Relaxed structures from a DFT study of these cases:
- Cl in place of one Rh atom in the top plane of the stepped Rh(211) surface
- Cl in place of one Rh atom 0.7 Å below the stepped Rh(211) surface
- Cl in place of one Rh atom 2.2 Å below the stepped Rh(211) surface
- Cl in place of one Rh atom 4.5 Å below the stepped Rh(211) surface

They can include metastable forms, forms that only their symmetry keeps from distorting, and reference structures, such as a clean host or a free molecule. Many lattices were held, and may come from another functional. Learned potentials proposed many of the starting structures, and made any amorphous part.

A slab (1 Cl and 55 Rh atoms), relaxed in rev-vdW-DF2 with the first 16 atoms held:
56
Lattice="8.5123 0 0 -1.7025 8.3403 0 0 0 23.6" pbc="T T F"
Rh 4.256 1.738 5.5
Rh 5.959 3.823 5.5
Rh -0.851 5.908 5.5
Rh 0.851 7.993 5.5
Rh 6.81 1.39 6.277
Rh 0 3.475 6.277
Rh 1.702 5.56 6.277
Rh 3.405 7.645 6.277
Rh 0.851 1.042 7.054
Rh 2.554 3.128 7.054
Rh 4.256 5.213 7.054
Rh 5.959 7.298 7.054
Rh 3.405 0.695 7.831
Rh 5.107 2.78 7.831
Rh 6.81 4.865 7.831
Rh 0 6.95 7.831
Rh 5.98 0.335 8.583
Rh 7.675 2.41 8.58
Rh 0.864 4.499 8.583
Rh 2.575 6.592 8.583
Rh 1.716 2.07 9.375
Rh 3.419 4.161 9.373
Rh 5.121 6.246 9.377
Rh -1.694 8.332 9.382
Rh 4.267 1.73 10.145
Rh 5.968 3.816 10.138
Rh -0.851 5.899 10.144
Rh 0.858 7.986 10.134
Rh 6.812 1.389 10.923
Rh 0.004 3.468 10.893
Rh 1.688 5.555 10.893
Rh 3.402 7.637 10.896
Rh 0.853 1.049 11.692
Rh 2.556 3.133 11.685
Rh 4.249 5.21 11.688
Rh 5.954 7.299 11.695
Rh 0.004 6.958 12.436
Rh 3.415 0.719 12.469
Rh 5.111 2.774 12.475
Rh 6.798 4.86 12.451
Rh 5.991 0.339 13.247
Rh 0.858 4.501 13.201
Rh 2.576 6.604 13.208
Rh 7.673 2.397 13.268
Rh 1.707 2.079 14.041
Rh 5.109 6.264 14.038
Rh -1.679 8.326 13.998
Rh 3.43 4.16 14.054
Rh 5.98 3.85 14.71
Rh -0.859 5.913 14.727
Rh 0.836 7.98 14.709
Rh 4.268 1.757 14.772
Rh 0.016 3.556 15.439
Rh 1.666 5.589 15.431
Rh 3.35 7.589 15.48
Cl 5.034 1.094 16.919

A slab (1 Cl and 55 Rh atoms), relaxed in rev-vdW-DF2 with the first 16 atoms held:
56
Lattice="8.5123 0 0 -1.7025 8.3403 0 0 0 23.6" pbc="T T F"
Rh 4.256 1.738 5.5
Rh 5.959 3.823 5.5
Rh -0.851 5.908 5.5
Rh 0.851 7.993 5.5
Rh 6.81 1.39 6.277
Rh 0 3.475 6.277
Rh 1.702 5.56 6.277
Rh 3.405 7.645 6.277
Rh 0.851 1.042 7.054
Rh 2.554 3.128 7.054
Rh 4.256 5.213 7.054
Rh 5.959 7.298 7.054
Rh 3.405 0.695 7.831
Rh 5.107 2.78 7.831
Rh 6.81 4.865 7.831
Rh 0 6.95 7.831
Rh 5.98 0.337 8.584
Rh 7.676 2.414 8.584
Rh 0.868 4.499 8.584
Rh 2.575 6.59 8.584
Rh 1.716 2.071 9.377
Rh 3.417 4.161 9.374
Rh 5.124 6.245 9.376
Rh -1.696 8.335 9.381
Rh 4.265 1.728 10.147
Rh 5.97 3.816 10.147
Rh -0.842 5.909 10.125
Rh 0.852 7.983 10.125
Rh 6.815 1.386 10.925
Rh 0.004 3.476 10.893
Rh 1.692 5.568 10.91
Rh 3.405 7.641 10.893
Rh 0.853 1.047 11.694
Rh 2.556 3.132 11.686
Rh 4.252 5.21 11.686
Rh 5.955 7.295 11.694
Rh -0.006 6.955 12.439
Rh 3.416 0.718 12.469
Rh 5.113 2.776 12.471
Rh 6.789 4.849 12.469
Rh 0.852 4.498 13.198
Rh 2.574 6.606 13.198
Rh 5.99 0.34 13.264
Rh 7.675 2.403 13.264
Rh 1.704 2.076 14.036
Rh 3.407 4.169 14.035
Rh 5.117 6.255 14.036
Rh -1.685 8.326 14.002
Rh -0.858 5.919 14.722
Rh 0.839 7.997 14.721
Rh 4.245 1.705 14.76
Rh 5.989 3.84 14.76
Rh 1.657 5.597 15.429
Rh 0.058 3.562 15.451
Rh 3.331 7.571 15.451
Cl 5.288 2.632 16.669

A slab (1 Cl and 55 Rh atoms), relaxed in rev-vdW-DF2 with the first 16 atoms held:
56
Lattice="8.5123 0 0 -1.7025 8.3403 0 0 0 23.6" pbc="T T F"
Rh 4.256 1.738 5.5
Rh 5.959 3.823 5.5
Rh -0.851 5.908 5.5
Rh 0.851 7.993 5.5
Rh 6.81 1.39 6.277
Rh 0 3.475 6.277
Rh 1.702 5.56 6.277
Rh 3.405 7.645 6.277
Rh 0.851 1.042 7.054
Rh 2.554 3.128 7.054
Rh 4.256 5.213 7.054
Rh 5.959 7.298 7.054
Rh 3.405 0.695 7.831
Rh 5.107 2.78 7.831
Rh 6.81 4.865 7.831
Rh 0 6.95 7.831
Rh 5.973 0.336 8.581
Rh 7.681 2.418 8.573
Rh 0.868 4.501 8.58
Rh 2.573 6.586 8.571
Rh 1.712 2.074 9.371
Rh 3.418 4.161 9.382
Rh 5.115 6.247 9.372
Rh -1.696 8.332 9.378
Rh 5.969 3.823 10.136
Rh -0.847 5.911 10.144
Rh 0.858 7.983 10.133
Rh 4.262 1.733 10.153
Rh 6.813 1.386 10.893
Rh 0.002 3.475 10.902
Rh 1.706 5.555 10.898
Rh 3.407 7.64 10.89
Rh 0.858 1.033 11.685
Rh 2.555 3.122 11.705
Rh 4.25 5.2 11.712
Rh 5.956 7.289 11.692
Rh -0.012 6.959 12.441
Rh 3.417 0.711 12.488
Rh 5.105 2.757 12.471
Rh 6.783 4.861 12.468
Rh 5.934 0.359 13.194
Rh 7.67 2.416 13.205
Rh 0.86 4.514 13.214
Rh 2.567 6.597 13.208
Rh 1.689 2.057 14.003
Rh 5.12 6.273 14.045
Rh 3.402 4.135 14.056
Rh -1.696 8.332 14.064
Rh -0.844 5.908 14.74
Rh 0.844 7.981 14.703
Rh 5.993 3.798 14.763
Rh 6.755 1.34 15.407
Rh -0.003 3.492 15.443
Rh 3.377 7.756 15.399
Rh 1.658 5.614 15.458
Cl 4.162 3.574 16.238

A slab (1 Cl and 55 Rh atoms), relaxed in rev-vdW-DF2 with the first 16 atoms held:
56
Lattice="8.5123 0 0 -1.7025 8.3403 0 0 0 23.6" pbc="T T F"
Rh 4.256 1.738 5.5
Rh 5.959 3.823 5.5
Rh -0.851 5.908 5.5
Rh 0.851 7.993 5.5
Rh 6.81 1.39 6.277
Rh 0 3.475 6.277
Rh 1.702 5.56 6.277
Rh 3.405 7.645 6.277
Rh 0.851 1.042 7.054
Rh 2.554 3.128 7.054
Rh 4.256 5.213 7.054
Rh 5.959 7.298 7.054
Rh 3.405 0.695 7.831
Rh 5.107 2.78 7.831
Rh 6.81 4.865 7.831
Rh 0 6.95 7.831
Rh 5.975 0.334 8.584
Rh 7.678 2.412 8.573
Rh 0.868 4.504 8.573
Rh 2.578 6.591 8.573
Rh 1.717 2.071 9.375
Rh 3.422 4.159 9.375
Rh 5.116 6.248 9.379
Rh -1.694 8.334 9.379
Rh 5.968 3.816 10.134
Rh 0.859 7.985 10.134
Rh 4.267 1.729 10.153
Rh -0.855 5.911 10.152
Rh 6.811 1.39 10.903
Rh 0.007 3.482 10.878
Rh 1.697 5.552 10.877
Rh 3.405 7.645 10.903
Rh 0.857 1.044 11.692
Rh 2.556 3.126 11.696
Rh 4.255 5.207 11.692
Rh 5.956 7.3 11.701
Rh 6.796 4.866 12.443
Rh -0.004 6.964 12.443
Rh 3.422 0.713 12.492
Rh 5.094 2.76 12.493
Rh 5.942 0.361 13.225
Rh 7.674 2.401 13.218
Rh 0.861 4.51 13.209
Rh 2.587 6.596 13.218
Rh 1.717 2.07 14.011
Rh 3.423 4.159 14.011
Rh 5.117 6.239 14.058
Rh -1.685 8.335 14.058
Rh 5.985 3.83 14.703
Rh -0.849 5.906 14.735
Rh 0.849 7.966 14.703
Rh 6.744 1.438 15.442
Rh -0.01 3.503 15.438
Rh 1.674 5.565 15.438
Rh 3.344 7.701 15.442
Cl 5.773 0.499 17.341

A slab (1 Cl and 55 Rh atoms), relaxed in rev-vdW-DF2 with the first 16 atoms held:
56
Lattice="8.5123 0 0 -1.7025 8.3403 0 0 0 23.6" pbc="T T F"
Rh 4.256 1.738 5.5
Rh 5.959 3.823 5.5
Rh -0.851 5.908 5.5
Rh 0.851 7.993 5.5
Rh 6.81 1.39 6.277
Rh 0 3.475 6.277
Rh 1.702 5.56 6.277
Rh 3.405 7.645 6.277
Rh 0.851 1.042 7.054
Rh 2.554 3.128 7.054
Rh 4.256 5.213 7.054
Rh 5.959 7.298 7.054
Rh 3.405 0.695 7.831
Rh 5.107 2.78 7.831
Rh 6.81 4.865 7.831
Rh 0 6.95 7.831
Rh 5.978 0.332 8.589
Rh 7.676 2.417 8.576
Rh 0.866 4.506 8.585
Rh 2.572 6.591 8.576
Rh 1.718 2.077 9.373
Rh 3.416 4.157 9.373
Rh 5.115 6.248 9.374
Rh -1.693 8.334 9.374
Rh 5.962 3.81 10.14
Rh -0.836 5.895 10.134
Rh 0.864 7.992 10.14
Rh 4.276 1.722 10.156
Rh 6.815 1.388 10.92
Rh 0.001 3.473 10.899
Rh 1.705 5.56 10.899
Rh 3.408 7.641 10.92
Rh 0.83 1.054 11.68
Rh 2.558 3.124 11.696
Rh 4.241 5.231 11.68
Rh 5.963 7.294 11.652
Rh 6.8 4.869 12.435
Rh -0.005 6.959 12.435
Rh 3.412 0.705 12.461
Rh 5.099 2.772 12.46
Rh 7.677 2.452 13.213
Rh 0.868 4.503 13.203
Rh 2.538 6.584 13.213
Rh 5.125 6.178 14.028
Rh -1.623 8.339 14.028
Cl 6.274 0.09 14.09
Rh 1.707 2.085 14.06
Rh 3.406 4.165 14.06
Rh 4.202 1.782 14.747
Rh 5.949 3.825 14.722
Rh -0.837 5.896 14.721
Rh 0.847 8.002 14.722
Rh -0.024 3.539 15.464
Rh 1.634 5.57 15.464
Rh 6.794 1.612 15.641
Rh 3.185 7.616 15.641

A slab (1 Cl and 55 Rh atoms), relaxed in rev-vdW-DF2 with the first 16 atoms held:
56
Lattice="8.5123 0 0 -1.7025 8.3403 0 0 0 23.6" pbc="T T F"
Rh 4.256 1.738 5.5
Rh 5.959 3.823 5.5
Rh -0.851 5.908 5.5
Rh 0.851 7.993 5.5
Rh 6.81 1.39 6.277
Rh 0 3.475 6.277
Rh 1.702 5.56 6.277
Rh 3.405 7.645 6.277
Rh 0.851 1.042 7.054
Rh 2.554 3.128 7.054
Rh 4.256 5.213 7.054
Rh 5.959 7.298 7.054
Rh 3.405 0.695 7.831
Rh 5.107 2.78 7.831
Rh 6.81 4.865 7.831
Rh 0 6.95 7.831
Rh 5.981 0.329 8.585
Rh 7.672 2.41 8.578
Rh 0.863 4.508 8.572
Rh 2.578 6.597 8.578
Rh 1.716 2.073 9.378
Rh 3.419 4.159 9.378
Rh 5.117 6.254 9.385
Rh -1.7 8.331 9.385
Rh 4.278 1.72 10.146
Rh 5.969 3.816 10.138
Rh -0.851 5.907 10.143
Rh 0.86 7.984 10.138
Rh 6.818 1.383 10.934
Rh 0.007 3.484 10.873
Rh 1.695 5.552 10.873
Rh 3.413 7.639 10.934
Rh 0.847 1.048 11.69
Rh 2.56 3.123 11.696
Rh 4.25 5.216 11.69
Rh 5.925 7.325 11.73
Rh 3.438 0.685 12.448
Rh 5.123 2.749 12.448
Rh 6.799 4.878 12.433
Rh -0.015 6.959 12.433
Rh 7.671 2.414 13.202
Rh 0.864 4.507 13.207
Rh 2.574 6.597 13.202
Rh 8.489 0.016 14.026
Rh 5.087 6.274 14.026
Rh 1.728 2.074 14.064
Rh 3.421 4.147 14.064
Rh 4.312 1.692 14.651
Rh 5.96 3.829 14.697
Rh -0.866 5.92 14.709
Rh 0.845 7.99 14.697
Rh 6.805 1.423 15.388
Rh -0.031 3.509 15.427
Rh 1.663 5.584 15.427
Rh 3.372 7.644 15.388
Cl 6.311 0.06 17.225

A slab (1 Cl and 55 Rh atoms), relaxed in rev-vdW-DF2 with the first 16 atoms held:
56
Lattice="8.5123 0 0 -1.7025 8.3403 0 0 0 23.6" pbc="T T F"
Rh 4.256 1.738 5.5
Rh 5.959 3.823 5.5
Rh -0.851 5.908 5.5
Rh 0.851 7.993 5.5
Rh 6.81 1.39 6.277
Rh 0 3.475 6.277
Rh 1.702 5.56 6.277
Rh 3.405 7.645 6.277
Rh 0.851 1.042 7.054
Rh 2.554 3.128 7.054
Rh 4.256 5.213 7.054
Rh 5.959 7.298 7.054
Rh 3.405 0.695 7.831
Rh 5.107 2.78 7.831
Rh 6.81 4.865 7.831
Rh 0 6.95 7.831
Rh 5.942 0.281 8.542
Rh 7.722 2.463 8.542
Rh 0.881 4.51 8.587
Rh 2.567 6.575 8.587
Rh 1.719 2.073 9.407
Rh 3.416 4.161 9.39
Rh 5.122 6.242 9.407
Rh -1.651 8.298 9.397
Rh 4.229 1.731 10.16
Rh 5.959 3.851 10.16
Rh -0.835 5.894 10.158
Rh 0.868 7.979 10.158
Cl 6.778 1.416 10.439
Rh 0.058 3.506 10.948
Rh 1.716 5.549 10.93
Rh 3.386 7.582 10.948
Rh 2.571 3.12 11.734
Rh 4.267 5.197 11.734
Rh 0.888 1.034 11.75
Rh 5.974 7.263 11.75
Rh 3.435 0.691 12.478
Rh 5.098 2.788 12.516
Rh 6.82 4.836 12.478
Rh 0.003 6.948 12.471
Rh 0.884 4.499 13.249
Rh 2.578 6.574 13.249
Rh 5.984 0.34 13.252
Rh 7.674 2.409 13.252
Rh 1.731 2.06 14.096
Rh 3.424 4.155 14.106
Rh 5.138 6.232 14.096
Rh -1.686 8.327 14.075
Rh 4.27 1.724 14.783
Rh 5.975 3.812 14.783
Rh -0.831 5.896 14.762
Rh 0.866 7.976 14.762
Rh 6.787 1.408 15.482
Rh -0.012 3.502 15.478
Rh 1.686 5.574 15.495
Rh 3.376 7.652 15.478

A slab (1 Cl and 55 Rh atoms), relaxed in rev-vdW-DF2 with the first 16 atoms held:
56
Lattice="8.5123 0 0 -1.7025 8.3403 0 0 0 23.6" pbc="T T F"
Rh 4.256 1.738 5.5
Rh 5.959 3.823 5.5
Rh -0.851 5.908 5.5
Rh 0.851 7.993 5.5
Rh 6.81 1.39 6.277
Rh 0 3.475 6.277
Rh 1.702 5.56 6.277
Rh 3.405 7.645 6.277
Rh 0.851 1.042 7.054
Rh 2.554 3.128 7.054
Rh 4.256 5.213 7.054
Rh 5.959 7.298 7.054
Rh 3.405 0.695 7.831
Rh 5.107 2.78 7.831
Rh 6.81 4.865 7.831
Rh 0 6.95 7.831
Rh 5.983 0.337 8.58
Rh 7.676 2.411 8.58
Rh 0.868 4.504 8.577
Rh 2.57 6.589 8.577
Rh -1.685 8.326 9.347
Rh 1.692 2.078 9.38
Rh 3.415 4.162 9.382
Rh 5.112 6.267 9.38
Rh 4.248 1.736 10.133
Rh 5.958 3.831 10.133
Rh -0.847 5.906 10.137
Rh 0.854 7.989 10.137
Rh 0.034 3.531 10.894
Rh 1.707 5.557 10.914
Rh 3.357 7.601 10.894
Cl 6.922 1.299 11.395
Rh 0.901 1.036 11.715
Rh 2.554 3.131 11.712
Rh 4.253 5.212 11.712
Rh 5.975 7.25 11.714
Rh 3.4 0.706 12.451
Rh 5.054 2.824 12.484
Rh 6.798 4.868 12.451
Rh -0.001 6.951 12.465
Rh 0.875 4.513 13.24
Rh 2.563 6.58 13.24
Rh 5.936 0.294 13.292
Rh 7.709 2.466 13.293
Rh 1.735 2.074 14.107
Rh 3.414 4.163 14.091
Rh 5.124 6.225 14.107
Rh -1.686 8.327 14.094
Rh 4.257 1.736 14.775
Rh 5.96 3.822 14.775
Rh -0.843 5.901 14.754
Rh 0.86 7.986 14.754
Rh 6.774 1.419 15.509
Rh -0.028 3.501 15.487
Rh 1.677 5.581 15.479
Rh 3.374 7.668 15.487
